Relaxed structures from a DFT study of interstitial H in amorphous Ga-Zn oxide (Ga:Zn = 1:5)

They can include metastable forms and reference structures, such as a clean host or a free molecule. Learned potentials proposed many of the starting structures, and made any amorphous part.

A periodic cell (Ga12HO78Zn60, charge +1), relaxed in r2SCAN:
151
Lattice="12.2873 0 0 0 12.2873 0 0 0 12.2873" pbc="T T T"
Zn 11.424 5.571 0.022
O 7.226 8.612 0.013
O 9.789 6.914 0.206
O 0.927 6.291 0.344
Zn 11.258 0.527 0.361
Zn 8.536 0.894 0.511
O 5.039 10.971 0.451
O 2.342 3.516 0.606
Zn 3.799 9.668 0.723
Zn 2.063 12.039 0.652
O 4.099 6.07 0.944
O 10.076 1.979 1.036
O 12.187 8.916 1.029
O 3.391 1.111 1.113
Zn 8.683 5.434 1.069
Zn 2.268 5.228 1.33
Zn 9.174 10.319 1.288
Zn 1.396 7.747 1.431
Zn 5.441 4.701 1.478
O 7.721 11.691 1.481
O 10.447 4.762 1.682
Zn 10.654 7.808 1.685
O 10.605 11.562 1.669
O 7.021 5.88 1.847
Zn 4.707 12.21 1.833
Zn 7.245 7.922 1.86
O 2.93 8.627 1.987
Zn 2.512 2.53 2.319
Zn 11.998 10.374 2.301
Zn 11.241 2.975 2.448
O 9.004 8.736 2.408
O 1.343 11.433 2.486
Zn 4.201 7.152 2.59
O 5.618 8.466 2.668
O 4.329 3.54 2.829
O 0.829 3.375 2.967
O 2.259 6.148 3.128
O 5.723 0.807 3.267
Zn 2.393 9.984 3.294
Ga 7.3 12.074 3.281
O 11.174 7.155 3.504
O 4.082 10.932 3.486
Zn 10.116 5.456 3.612
Zn 10.24 12.06 3.583
O 11.545 1.198 3.74
O 6.981 3.59 3.743
Zn 6.91 5.567 3.83
Zn 0.995 0.438 3.948
Ga 5.508 2.568 3.881
Ga 5.311 9.623 4.003
O 8.619 0.757 4.063
O 2.743 1.352 4.096
Zn 3.523 4.919 4.053
Zn 0.752 6.984 4.079
O 11.051 10.269 4.082
O 10.233 3.537 4.232
O 5.055 6.084 4.243
Zn 9.852 8.62 4.187
O 6.902 10.547 4.268
Zn 8.461 2.728 4.475
O 8.569 6.26 4.514
O 1.429 8.822 4.557
Zn 0.853 4.005 4.74
Zn 4.194 0.125 4.768
H 2.574 2.036 4.763
Ga 11.024 2.167 5.236
Zn 0.256 10.131 5.374
O 4.595 8.826 5.537
O 2.771 3.993 5.582
O 5.091 2.012 5.662
O 0.483 5.793 5.668
O 0.959 12.021 5.848
Zn 4.975 6.902 5.988
O 9.057 8.752 6.041
Zn 7.569 10.112 6.01
O 0.122 2.851 6.123
Zn 2.63 8.48 6.051
O 10.365 0.747 6.326
Zn 8.23 6.722 6.342
O 8.512 2.772 6.506
O 4.351 11.605 6.538
Ga 3.834 2.921 6.703
Zn 11.266 6.128 6.688
O 7.453 11.921 6.859
Ga 8.655 0.996 7.038
Zn 1.993 5.322 6.956
O 3.173 6.853 7.022
Zn 5.731 0.562 7.115
O 11.587 10.39 7.092
Ga 11.841 12.216 7.068
O 6.473 6.524 7.164
Zn 2.478 11.735 7.237
O 2.051 9.764 7.336
Zn 4.717 9.845 7.309
Ga 10.177 9.264 7.418
O 2.783 1.624 7.492
O 9.587 5.655 7.465
O 6.647 9.356 7.595
Zn 0.988 2.399 7.766
O 11.331 7.85 7.814
Ga 8.977 3.885 7.942
O 4.312 4.074 8.026
Zn 5.91 5.012 8.332
O 1.253 4.247 8.442
Zn 0.568 9.24 8.487
O 12.188 0.883 8.614
Zn 7.532 10.549 8.74
Zn 6.184 7.85 8.79
O 9.437 10.213 8.795
O 8.584 1.12 8.864
O 10.437 3.298 8.877
Zn 3.21 7.419 8.922
O 5.581 1.093 8.957
O 7.513 4.15 9.06
O 4.409 8.95 9.065
Zn 10.345 6.84 9.199
Zn 3.671 1.121 9.305
O 2.596 11.767 9.282
Zn 2.974 4.11 9.489
Zn 10.393 1.518 9.557
Zn 11.919 4.315 9.554
O 8.641 7.438 9.824
Ga 7.104 0.742 9.952
O 5.94 6.315 9.984
O 1.62 8.402 9.974
Zn 3.067 10.032 10.027
O 12.072 10.444 10.07
Zn 0.864 12.163 10.081
O 3.028 5.924 10.191
Zn 7.83 5.738 10.251
O 11.695 6.11 10.288
Ga 10.255 10.809 10.356
O 7.21 11.259 10.427
O 2.843 2.442 10.453
Zn 1.261 6.602 10.711
O 10.165 0.248 10.992
Zn 6.96 3.425 11.08
O 11.823 3.628 11.419
Zn 4.63 5.859 11.368
O 7.308 1.624 11.533
Ga 8.815 8.173 11.514
Zn 0.611 9.439 11.54
O 8.508 4.491 11.633
Zn 1.161 2.623 11.676
O 9.726 9.746 11.741
O 0.714 0.703 11.864
O 5.315 3.927 11.917
O 2.324 10.366 11.882
Zn 10.017 3.369 12.021
Zn 3.918 2.592 12.134
Zn 6.718 10.468 12.102

A periodic cell (Ga12HO78Zn60, charge +1), relaxed in HSE06:
151
Lattice="12.2873 0 0 0 12.2873 0 0 0 12.2873" pbc="T T T"
Zn 11.441 5.571 0.019
O 7.242 8.609 0.012
O 9.807 6.917 0.212
Zn 11.226 0.526 0.337
O 0.937 6.299 0.339
O 5.05 10.949 0.476
Zn 8.484 0.929 0.572
O 2.339 3.508 0.614
Zn 3.778 9.668 0.7
Zn 2.053 12.049 0.654
O 4.109 6.069 0.943
O 10.057 1.974 1.041
O 12.208 8.91 1.044
O 3.399 1.104 1.11
Zn 8.686 5.442 1.053
Zn 2.283 5.231 1.306
Zn 9.158 10.333 1.281
Zn 5.448 4.701 1.472
Zn 1.399 7.726 1.476
O 7.718 11.706 1.518
O 10.441 4.756 1.684
Zn 10.661 7.82 1.692
O 10.603 11.56 1.66
O 7.028 5.88 1.848
Zn 4.713 12.207 1.833
Zn 7.25 7.926 1.86
O 2.942 8.626 1.985
Zn 2.522 2.525 2.321
Zn 11.998 10.386 2.293
O 9.011 8.744 2.401
Zn 11.235 2.978 2.461
O 1.347 11.429 2.494
Zn 4.217 7.159 2.579
O 5.639 8.457 2.7
O 4.328 3.541 2.833
O 0.83 3.346 2.978
O 2.226 6.157 3.108
O 5.72 0.809 3.277
Zn 2.402 9.979 3.288
Ga 7.293 12.078 3.309
O 11.166 7.153 3.512
O 4.087 10.927 3.494
Zn 10.104 5.454 3.613
Zn 10.236 12.068 3.565
O 11.542 1.19 3.745
O 6.974 3.577 3.736
Zn 6.898 5.556 3.825
Ga 5.5 2.568 3.882
Zn 0.997 0.443 3.951
Zn 3.505 4.932 4.031
Ga 5.311 9.624 4.01
O 8.616 0.756 4.079
O 2.747 1.346 4.104
Zn 0.741 6.984 4.111
O 11.047 10.275 4.074
O 10.231 3.527 4.245
O 5.041 6.081 4.24
Zn 9.856 8.631 4.18
O 6.891 10.553 4.285
Zn 8.453 2.734 4.489
O 8.555 6.237 4.522
O 1.428 8.826 4.565
Zn 0.855 3.987 4.747
Zn 4.199 0.122 4.769
H 2.581 2.03 4.765
Ga 11.022 2.156 5.234
Zn 0.246 10.139 5.36
O 4.592 8.831 5.541
O 2.776 3.997 5.572
O 5.095 2.025 5.662
O 0.469 5.777 5.672
O 0.959 12.013 5.849
Zn 4.958 6.902 5.983
O 9.065 8.756 6.038
Zn 7.569 10.106 6.014
O 0.125 2.824 6.113
Zn 2.63 8.499 6.061
O 10.364 0.753 6.337
Zn 8.226 6.71 6.345
O 8.506 2.771 6.518
O 4.354 11.612 6.544
Ga 3.838 2.932 6.693
Zn 11.263 6.137 6.698
Zn 1.989 5.317 6.947
O 7.455 11.926 6.867
Ga 8.653 0.999 7.039
O 3.156 6.856 7.02
Zn 5.728 0.572 7.123
O 11.584 10.39 7.081
Ga 11.84 12.211 7.057
O 6.462 6.53 7.157
Zn 2.481 11.733 7.24
Zn 4.734 9.848 7.31
Ga 10.181 9.265 7.411
O 2.056 9.765 7.361
O 2.796 1.638 7.486
O 9.585 5.651 7.469
O 6.657 9.366 7.605
Zn 0.997 2.395 7.754
O 11.328 7.854 7.813
Ga 8.977 3.885 7.947
O 4.317 4.081 8.011
Zn 5.914 5.019 8.329
O 1.246 4.24 8.437
Zn 0.564 9.24 8.494
O 12.196 0.872 8.597
Zn 7.563 10.591 8.71
Zn 6.176 7.855 8.785
O 9.453 10.205 8.794
O 8.575 1.111 8.862
O 10.433 3.294 8.871
Zn 3.206 7.421 8.918
O 5.583 1.101 8.965
O 7.514 4.153 9.058
O 4.41 8.947 9.063
Zn 10.358 6.847 9.206
Zn 3.667 1.131 9.3
O 2.59 11.781 9.28
Zn 10.399 1.501 9.519
Zn 2.973 4.109 9.466
Zn 11.913 4.305 9.559
O 8.664 7.432 9.845
Ga 7.102 0.745 9.957
O 5.945 6.319 9.981
O 1.626 8.398 9.978
Zn 3.053 10.037 9.996
O 12.081 10.428 10.073
Zn 0.854 12.161 10.083
Zn 7.829 5.743 10.244
O 3.034 5.919 10.185
O 11.709 6.103 10.277
Ga 10.269 10.797 10.351
O 7.183 11.261 10.404
O 2.843 2.452 10.452
Zn 1.271 6.598 10.71
O 10.196 0.236 10.952
Zn 6.965 3.426 11.079
O 11.818 3.631 11.428
Zn 4.632 5.848 11.359
O 7.31 1.626 11.532
Ga 8.832 8.172 11.524
Zn 0.627 9.433 11.548
O 8.508 4.494 11.63
Zn 1.16 2.621 11.682
O 9.724 9.751 11.738
O 0.703 0.705 11.868
O 5.32 3.925 11.921
O 2.327 10.378 11.87
Zn 10.017 3.375 12.043
Zn 3.911 2.595 12.131
Zn 6.689 10.442 12.054

A periodic cell (Ga12HO78Zn60, charge -1), relaxed in r2SCAN:
151
Lattice="12.2873 0 0 0 12.2873 0 0 0 12.2873" pbc="T T T"
O 7.32 8.656 0.047
Zn 11.351 0.505 0.347
Zn 8.667 0.906 0.344
O 0.862 6.273 0.3
O 9.791 6.895 0.394
O 2.192 3.442 0.529
O 5.102 10.917 0.497
Zn 3.846 9.621 0.741
Zn 2.136 11.994 0.664
O 10.189 2.04 0.926
O 4.167 6.308 0.877
O 3.493 1.091 0.953
Zn 8.602 5.368 1.109
O 0.069 8.815 1.165
Zn 9.279 10.382 1.312
Zn 5.34 4.834 1.418
O 7.838 11.748 1.451
Zn 1.313 4.813 1.558
Zn 1.6 7.506 1.586
O 10.721 11.614 1.732
H 10.76 4.964 1.849
Zn 10.734 7.848 1.805
Zn 4.766 12.226 1.805
O 6.974 5.969 1.869
Zn 7.372 8.001 1.918
O 3.032 8.633 2.089
Zn 2.653 2.413 2.19
Zn 12.05 10.326 2.344
Zn 11.209 2.748 2.421
O 10.016 4.581 2.359
Zn 4.491 7.308 2.47
O 9.085 8.841 2.467
O 1.375 11.431 2.485
O 4.315 3.64 2.749
O 0.694 3.421 2.82
O 5.802 8.669 2.758
O 5.834 0.973 3.04
O 1.877 6.089 3.057
Ga 7.362 12.224 3.222
Zn 2.42 9.986 3.336
O 4.067 11.075 3.528
O 11.055 7.182 3.634
Zn 10.267 12.091 3.639
O 11.512 1.319 3.81
Ga 5.502 2.643 3.78
O 6.979 3.679 3.828
Zn 3.38 5.1 3.834
Zn 6.811 5.634 3.835
Zn 1.009 0.433 3.932
O 8.682 0.894 4.035
O 2.596 1.546 3.974
Zn 9.951 5.597 4.069
O 4.936 6.21 4.145
Ga 5.337 9.814 4.061
O 11.089 10.339 4.123
Zn 0.571 6.883 4.327
Zn 9.859 8.717 4.282
O 6.904 10.787 4.342
Zn 1.448 3.176 4.586
O 8.339 6.482 4.589
O 1.395 8.799 4.556
Zn 8.381 2.793 4.707
Zn 3.915 0.328 4.776
O 10.115 3.788 5.019
Ga 11.065 2.253 5.354
O 5.063 1.992 5.531
O 2.883 4.155 5.514
O 4.575 8.908 5.524
Zn 0.281 10.101 5.465
O 0.983 12.043 5.823
O 0.236 5.802 5.884
Zn 4.896 6.942 5.936
Zn 7.623 10.245 6.037
O 0.339 2.735 6.083
Zn 2.6 8.52 6.054
O 9.046 8.868 6.112
O 10.354 0.87 6.399
Zn 8.159 6.91 6.437
O 4.356 11.66 6.488
Ga 3.865 2.978 6.588
Zn 11.086 4.848 6.61
O 8.086 2.719 6.664
Zn 1.843 5.355 6.819
Zn 5.765 0.629 7.018
O 3.114 6.865 6.965
O 11.489 10.515 7.041
O 7.519 11.971 7.023
Ga 11.86 12.277 7.038
Ga 8.691 1.064 7.212
O 6.352 6.595 7.162
Zn 2.495 11.72 7.235
O 1.923 9.792 7.317
Zn 4.752 9.913 7.269
O 2.899 1.63 7.43
O 9.378 5.714 7.446
Ga 10.174 9.344 7.513
O 6.661 9.414 7.603
Zn 1.12 2.345 7.809
Ga 8.801 3.929 7.919
O 4.426 4.018 7.972
O 11.339 8.066 8.024
O 10.597 3.492 8.099
O 1.355 4.208 8.373
Zn 5.919 5.078 8.365
O 12.27 0.861 8.611
Zn 0.551 9.181 8.577
Zn 3.169 7.427 8.846
Zn 6.117 7.901 8.763
Zn 7.512 10.578 8.799
O 5.687 1.093 8.902
O 9.425 10.316 8.876
O 8.754 1.331 9.025
Zn 10.377 6.724 8.95
O 4.373 8.973 8.984
Zn 3.782 1.127 9.238
O 7.481 4.176 9.171
Zn 11.937 4.255 9.339
O 2.686 11.768 9.265
Zn 3.063 4.12 9.386
Zn 10.604 1.563 9.663
O 8.797 7.391 9.91
Ga 7.174 0.814 9.967
O 5.985 6.399 9.988
O 1.683 8.371 10.028
Zn 3.089 10.015 10.044
O 3.096 5.918 10.108
O 11.77 6.01 10.123
Zn 0.939 12.092 10.061
O 12.132 10.423 10.164
Zn 7.855 5.778 10.324
O 2.901 2.442 10.357
Ga 10.308 10.779 10.427
O 7.244 11.331 10.471
O 11.687 2.85 10.68
Zn 1.345 6.525 10.706
O 10.123 0.19 11.101
Zn 6.975 3.464 11.179
Zn 4.639 5.993 11.348
Zn 1.171 2.511 11.467
O 7.249 1.644 11.581
Ga 8.901 8.15 11.572
Zn 0.678 9.36 11.644
O 8.551 4.485 11.684
O 9.882 9.679 11.826
O 0.798 0.597 11.851
O 5.279 4.009 11.891
O 2.397 10.32 11.897
Zn 10.361 3.561 12
Zn 11.322 5.765 12.026
Zn 3.897 2.674 12.055
Zn 6.814 10.522 12.164

A periodic cell (Ga12HO78Zn60, charge -1), relaxed in HSE06:
151
Lattice="12.2873 0 0 0 12.2873 0 0 0 12.2873" pbc="T T T"
O 7.329 8.672 0.049
Zn 11.339 0.5 0.33
O 0.895 6.31 0.29
Zn 8.657 0.92 0.36
O 9.789 6.906 0.399
O 2.182 3.446 0.522
O 5.107 10.907 0.535
Zn 3.843 9.611 0.73
Zn 2.133 11.991 0.66
O 10.193 2.025 0.932
O 4.209 6.337 0.87
O 3.482 1.094 0.959
Zn 8.609 5.365 1.095
O 0.073 8.821 1.175
Zn 9.275 10.384 1.304
Zn 5.344 4.845 1.415
Zn 1.269 4.811 1.536
O 7.844 11.757 1.463
Zn 1.61 7.508 1.606
O 10.723 11.607 1.722
H 10.712 4.905 1.816
Zn 10.736 7.848 1.804
Zn 4.761 12.241 1.81
O 6.986 5.969 1.874
Zn 7.376 8.006 1.914
O 3.047 8.636 2.097
Zn 2.641 2.422 2.19
Zn 12.051 10.334 2.346
Zn 11.211 2.757 2.428
O 9.989 4.563 2.378
Zn 4.508 7.317 2.478
O 9.092 8.849 2.465
O 1.38 11.425 2.491
O 4.313 3.642 2.749
O 0.717 3.399 2.818
O 5.822 8.662 2.79
O 5.838 0.98 3.043
O 1.857 6.08 3.054
Ga 7.359 12.229 3.227
Zn 2.431 9.984 3.338
O 4.073 11.077 3.541
O 11.051 7.188 3.638
Zn 10.271 12.106 3.614
O 11.514 1.324 3.815
Ga 5.493 2.645 3.779
O 6.966 3.675 3.842
Zn 3.371 5.102 3.827
Zn 6.808 5.63 3.832
Zn 1.01 0.431 3.934
O 8.681 0.895 4.032
O 2.598 1.537 3.978
Zn 9.943 5.604 4.054
O 4.928 6.205 4.146
Ga 5.34 9.82 4.066
O 11.085 10.351 4.119
Zn 0.563 6.88 4.333
Zn 9.864 8.727 4.275
O 6.899 10.798 4.348
Zn 1.451 3.155 4.594
O 8.333 6.467 4.599
O 1.396 8.806 4.565
Zn 8.378 2.799 4.707
Zn 3.922 0.329 4.784
O 10.12 3.781 5.021
Ga 11.06 2.248 5.358
O 5.058 1.999 5.529
O 2.879 4.152 5.509
O 4.572 8.915 5.526
Zn 0.271 10.107 5.453
O 0.982 12.035 5.826
O 0.229 5.808 5.892
Zn 4.884 6.947 5.933
Zn 7.623 10.252 6.039
O 0.334 2.717 6.08
Zn 2.597 8.531 6.064
O 9.049 8.88 6.108
O 10.352 0.869 6.403
Zn 8.16 6.901 6.439
O 4.353 11.664 6.501
Ga 3.862 2.984 6.583
Zn 11.081 4.842 6.607
O 8.099 2.723 6.666
Zn 1.836 5.349 6.815
Zn 5.762 0.632 7.025
O 3.102 6.868 6.961
O 11.486 10.514 7.033
O 7.522 11.982 7.023
Ga 11.856 12.272 7.029
Ga 8.693 1.072 7.214
O 6.345 6.602 7.157
Zn 2.493 11.713 7.243
O 1.929 9.789 7.34
Zn 4.765 9.912 7.269
O 2.902 1.641 7.428
O 9.382 5.718 7.453
Ga 10.175 9.348 7.505
O 6.668 9.424 7.609
Zn 1.117 2.341 7.803
Ga 8.807 3.937 7.916
O 4.429 4.025 7.956
O 11.33 8.074 8.025
O 10.596 3.503 8.095
O 1.345 4.201 8.371
Zn 5.926 5.078 8.361
O 12.272 0.845 8.597
Zn 0.544 9.175 8.582
Zn 3.169 7.426 8.842
Zn 6.116 7.899 8.757
Zn 7.535 10.599 8.786
O 5.686 1.101 8.904
O 9.437 10.313 8.874
O 8.75 1.322 9.023
Zn 10.383 6.736 8.967
O 4.378 8.966 8.983
Zn 3.777 1.131 9.233
O 7.486 4.178 9.158
O 2.683 11.772 9.269
Zn 3.061 4.117 9.364
Zn 11.929 4.248 9.355
Zn 10.602 1.546 9.661
O 8.801 7.389 9.926
Ga 7.17 0.817 9.965
O 5.988 6.396 9.982
O 1.685 8.369 10.024
Zn 3.075 10.012 10.022
O 3.099 5.913 10.097
O 11.775 6.006 10.124
Zn 0.931 12.087 10.059
O 12.135 10.414 10.171
Zn 7.857 5.773 10.319
O 2.907 2.448 10.355
Ga 10.315 10.767 10.426
O 7.21 11.335 10.454
O 11.692 2.819 10.662
Zn 1.349 6.521 10.697
O 10.12 0.173 11.087
Zn 6.979 3.461 11.198
Zn 4.637 5.981 11.338
Zn 1.172 2.499 11.464
O 7.247 1.638 11.576
Ga 8.904 8.15 11.582
O 8.541 4.487 11.677
Zn 0.69 9.354 11.651
O 9.879 9.679 11.82
O 0.796 0.585 11.851
O 5.279 4.005 11.9
O 2.408 10.314 11.892
Zn 10.412 3.563 12.032
Zn 11.348 5.756 12.049
Zn 3.882 2.685 12.058
Zn 6.798 10.53 12.148

A periodic cell (Ga12HO78Zn60, charge -1), relaxed in r2SCAN:
151
Lattice="12.2873 0 0 0 12.2873 0 0 0 12.2873" pbc="T T T"
O 7.208 8.678 0.053
Zn 8.722 0.821 0.34
O 0.773 6.167 0.317
O 9.719 6.99 0.343
Zn 11.369 0.56 0.365
O 2.129 3.422 0.547
O 5.057 10.942 0.5
Zn 3.878 9.578 0.745
Zn 2.141 11.934 0.652
O 4.155 6.367 0.865
O 3.435 1.069 1.012
O 10.171 2.029 1.003
O 0.043 8.769 1.118
Zn 8.655 5.412 1.207
Zn 9.282 10.34 1.314
O 7.827 11.688 1.429
Zn 5.279 4.884 1.497
Zn 1.606 7.47 1.485
Zn 1.298 4.776 1.627
O 10.725 11.577 1.683
Zn 10.706 7.802 1.8
O 10.364 4.776 1.892
O 6.961 5.981 1.897
Zn 7.311 7.999 1.912
Zn 4.716 12.207 1.853
O 2.986 8.618 2.064
Zn 2.569 2.394 2.231
Zn 12.059 10.297 2.3
Zn 4.419 7.292 2.525
O 9.052 8.806 2.469
O 1.374 11.4 2.467
Zn 11.104 2.976 2.566
O 5.733 8.668 2.738
O 4.274 3.616 2.777
O 0.757 3.385 2.886
O 5.839 0.948 3.034
O 1.967 6.096 3.008
Ga 7.345 12.163 3.194
Zn 2.432 9.987 3.319
O 11.106 7.194 3.64
O 4.064 11.066 3.552
Zn 10.312 12.097 3.587
Zn 10.052 5.486 3.745
O 11.57 1.266 3.81
Ga 5.466 2.6 3.79
O 6.939 3.637 3.801
Zn 6.848 5.592 3.849
Zn 1.014 0.403 3.923
Zn 3.389 5.059 3.89
O 8.68 0.798 3.993
O 2.614 1.498 4.02
Ga 5.317 9.788 4.078
O 11.119 10.313 4.094
O 4.959 6.181 4.159
Zn 0.684 6.99 4.177
Zn 9.887 8.717 4.248
O 6.897 10.733 4.323
O 10.174 3.569 4.398
Zn 8.403 2.709 4.526
O 8.474 6.318 4.541
O 1.45 8.839 4.564
Zn 1.468 3.101 4.654
Zn 3.892 0.286 4.836
Ga 11.069 2.266 5.327
Zn 0.296 10.113 5.447
O 4.575 8.88 5.538
O 5.07 1.957 5.558
O 2.897 4.12 5.553
O 1.006 12.007 5.843
O 0.526 6.102 5.87
Zn 4.935 6.929 5.947
Zn 7.613 10.239 6.024
O 0.315 2.728 6.11
Zn 2.59 8.443 6.086
O 9.051 8.848 6.066
Zn 8.187 6.856 6.345
O 10.375 0.851 6.372
O 8.344 2.781 6.522
O 4.345 11.616 6.526
Ga 3.876 2.935 6.628
Zn 11.243 6.258 6.714
Zn 1.94 5.306 6.892
Zn 5.763 0.577 7.031
O 3.206 6.839 7.014
O 7.531 11.986 6.969
Ga 11.868 12.28 7.034
O 6.429 6.582 7.124
O 11.515 10.488 7.062
Ga 8.709 1.095 7.18
O 1.93 9.73 7.341
Zn 4.754 9.861 7.292
Zn 2.478 11.674 7.26
O 9.562 5.814 7.407
O 2.868 1.62 7.456
Ga 10.15 9.363 7.467
O 6.681 9.396 7.591
Zn 1.073 2.361 7.839
Ga 9.009 3.996 7.809
O 11.284 7.978 7.913
O 4.438 4.014 7.984
Zn 5.996 5.009 8.3
O 10.577 3.315 8.395
O 1.365 4.208 8.422
O 12.272 0.836 8.619
Zn 0.54 9.15 8.57
Zn 6.192 7.848 8.762
Zn 7.507 10.589 8.777
O 5.659 1.084 8.898
Zn 3.229 7.393 8.891
O 9.413 10.238 8.882
O 8.712 1.222 9
O 7.641 4.275 8.966
O 4.42 8.944 9.02
Zn 3.755 1.09 9.244
Zn 10.321 6.835 9.195
O 2.668 11.726 9.277
Zn 3.088 4.092 9.419
Zn 11.921 4.272 9.406
Zn 10.571 1.689 9.643
Ga 7.154 0.809 9.949
O 8.654 7.344 9.931
O 11.874 6.114 10.034
O 5.961 6.329 9.958
O 1.679 8.35 10.023
Zn 3.103 9.982 10.048
Zn 0.905 12.063 10.049
O 3.103 5.893 10.149
O 12.09 10.373 10.137
O 2.916 2.41 10.378
Zn 7.795 5.622 10.372
Ga 10.28 10.815 10.418
O 7.215 11.316 10.448
Zn 1.373 6.497 10.735
O 11.732 2.856 10.806
O 10.137 0.229 11.091
H 10.366 4.826 11.206
Zn 4.663 5.998 11.361
Zn 1.177 2.453 11.47
O 7.237 1.52 11.625
Ga 8.77 8.193 11.555
Zn 0.674 9.351 11.617
Zn 6.816 3.309 11.658
O 0.805 0.525 11.848
O 9.777 9.709 11.782
O 8.269 4.448 11.857
O 2.405 10.263 11.897
O 5.132 4.001 12.005
Zn 11.242 5.896 12.038
Zn 3.812 2.624 12.12
Zn 10.207 3.498 12.091
Zn 6.778 10.574 12.166

A periodic cell (Ga12HO78Zn60, charge -1), relaxed in HSE06:
151
Lattice="12.2873 0 0 0 12.2873 0 0 0 12.2873" pbc="T T T"
O 7.221 8.691 0.059
Zn 8.717 0.824 0.349
O 0.774 6.168 0.315
O 9.726 6.997 0.345
Zn 11.36 0.563 0.35
O 5.061 10.923 0.539
O 2.124 3.419 0.552
Zn 2.139 11.936 0.648
Zn 3.867 9.564 0.723
O 4.182 6.381 0.864
O 3.434 1.067 1.012
O 10.17 2.028 1.006
O 0.046 8.768 1.121
Zn 8.657 5.417 1.188
Zn 9.273 10.34 1.304
O 7.829 11.693 1.437
Zn 5.283 4.89 1.498
Zn 1.6 7.466 1.5
Zn 1.295 4.775 1.628
O 10.723 11.573 1.667
Zn 10.708 7.802 1.808
O 10.354 4.777 1.899
O 6.971 5.979 1.904
Zn 7.308 8.004 1.912
Zn 4.708 12.209 1.862
O 2.99 8.616 2.062
Zn 2.573 2.393 2.233
Zn 12.058 10.306 2.291
Zn 4.426 7.3 2.529
O 9.057 8.808 2.463
O 1.379 11.389 2.469
Zn 11.101 2.983 2.571
O 4.276 3.615 2.781
O 5.748 8.654 2.777
O 0.759 3.378 2.884
O 5.84 0.948 3.039
O 1.956 6.096 3.009
Ga 7.34 12.162 3.197
Zn 2.44 9.978 3.317
O 11.102 7.193 3.648
O 4.064 11.063 3.567
Zn 10.31 12.106 3.561
Zn 10.045 5.482 3.747
O 11.577 1.255 3.81
Ga 5.463 2.599 3.789
O 6.934 3.628 3.806
Zn 6.846 5.584 3.848
Zn 1.019 0.395 3.924
Zn 3.388 5.059 3.888
O 8.676 0.793 3.988
O 2.614 1.492 4.021
Ga 5.317 9.793 4.087
O 11.107 10.317 4.081
O 4.953 6.176 4.161
Zn 0.68 6.99 4.192
Zn 9.883 8.719 4.242
O 6.889 10.742 4.329
O 10.175 3.552 4.398
Zn 8.4 2.705 4.529
O 8.471 6.302 4.554
O 1.449 8.844 4.577
Zn 1.464 3.088 4.654
Zn 3.9 0.288 4.843
Ga 11.066 2.248 5.32
Zn 0.275 10.124 5.42
O 2.892 4.114 5.545
O 4.572 8.888 5.545
O 5.069 1.964 5.556
O 1.01 11.994 5.847
O 0.514 6.087 5.87
Zn 4.922 6.936 5.945
Zn 7.611 10.243 6.026
O 0.307 2.705 6.102
Zn 2.589 8.463 6.1
O 9.056 8.858 6.067
O 10.377 0.842 6.375
Zn 8.188 6.846 6.351
O 8.359 2.777 6.525
O 4.348 11.62 6.538
Ga 3.876 2.94 6.62
Zn 11.248 6.282 6.733
Zn 1.937 5.303 6.881
Zn 5.763 0.584 7.038
O 3.193 6.843 7.013
O 7.536 11.995 6.972
Ga 11.871 12.273 7.028
O 6.422 6.592 7.118
O 11.523 10.482 7.056
Ga 8.717 1.097 7.184
Zn 4.766 9.862 7.298
Zn 2.482 11.667 7.269
O 9.565 5.811 7.413
O 1.956 9.725 7.386
O 2.876 1.629 7.451
Ga 10.154 9.371 7.462
O 6.687 9.407 7.601
Zn 1.077 2.358 7.824
Ga 9.014 3.994 7.81
O 11.274 7.986 7.918
O 4.44 4.019 7.967
Zn 5.997 5.017 8.294
O 10.573 3.314 8.398
O 1.359 4.202 8.414
O 12.275 0.827 8.607
Zn 0.536 9.151 8.578
Zn 6.185 7.851 8.76
Zn 7.532 10.618 8.761
O 5.662 1.099 8.901
Zn 3.223 7.395 8.89
O 9.428 10.249 8.876
O 8.71 1.218 8.999
O 7.642 4.278 8.952
O 4.423 8.936 9.025
Zn 3.755 1.101 9.24
Zn 10.318 6.834 9.197
O 2.669 11.739 9.282
Zn 3.085 4.092 9.396
Zn 11.919 4.261 9.414
Zn 10.578 1.686 9.636
Ga 7.152 0.815 9.949
O 8.662 7.345 9.948
O 11.874 6.109 10.023
O 5.96 6.326 9.954
O 1.672 8.343 10.031
Zn 3.089 9.983 10.022
Zn 0.902 12.064 10.046
O 3.1 5.888 10.143
O 12.091 10.375 10.14
O 2.92 2.42 10.378
Zn 7.793 5.622 10.357
Ga 10.286 10.813 10.417
O 7.183 11.322 10.433
Zn 1.373 6.489 10.734
O 11.732 2.85 10.812
O 10.135 0.223 11.082
H 10.367 4.829 11.199
Zn 4.657 5.98 11.354
Zn 1.183 2.446 11.47
O 7.244 1.523 11.619
Ga 8.774 8.195 11.564
Zn 0.682 9.352 11.616
Zn 6.822 3.308 11.666
O 0.803 0.523 11.847
O 8.268 4.451 11.846
O 9.775 9.711 11.772
O 2.412 10.264 11.886
O 5.14 3.995 12.018
Zn 11.245 5.909 12.026
Zn 3.804 2.633 12.121
Zn 10.205 3.496 12.093
Zn 6.763 10.58 12.152
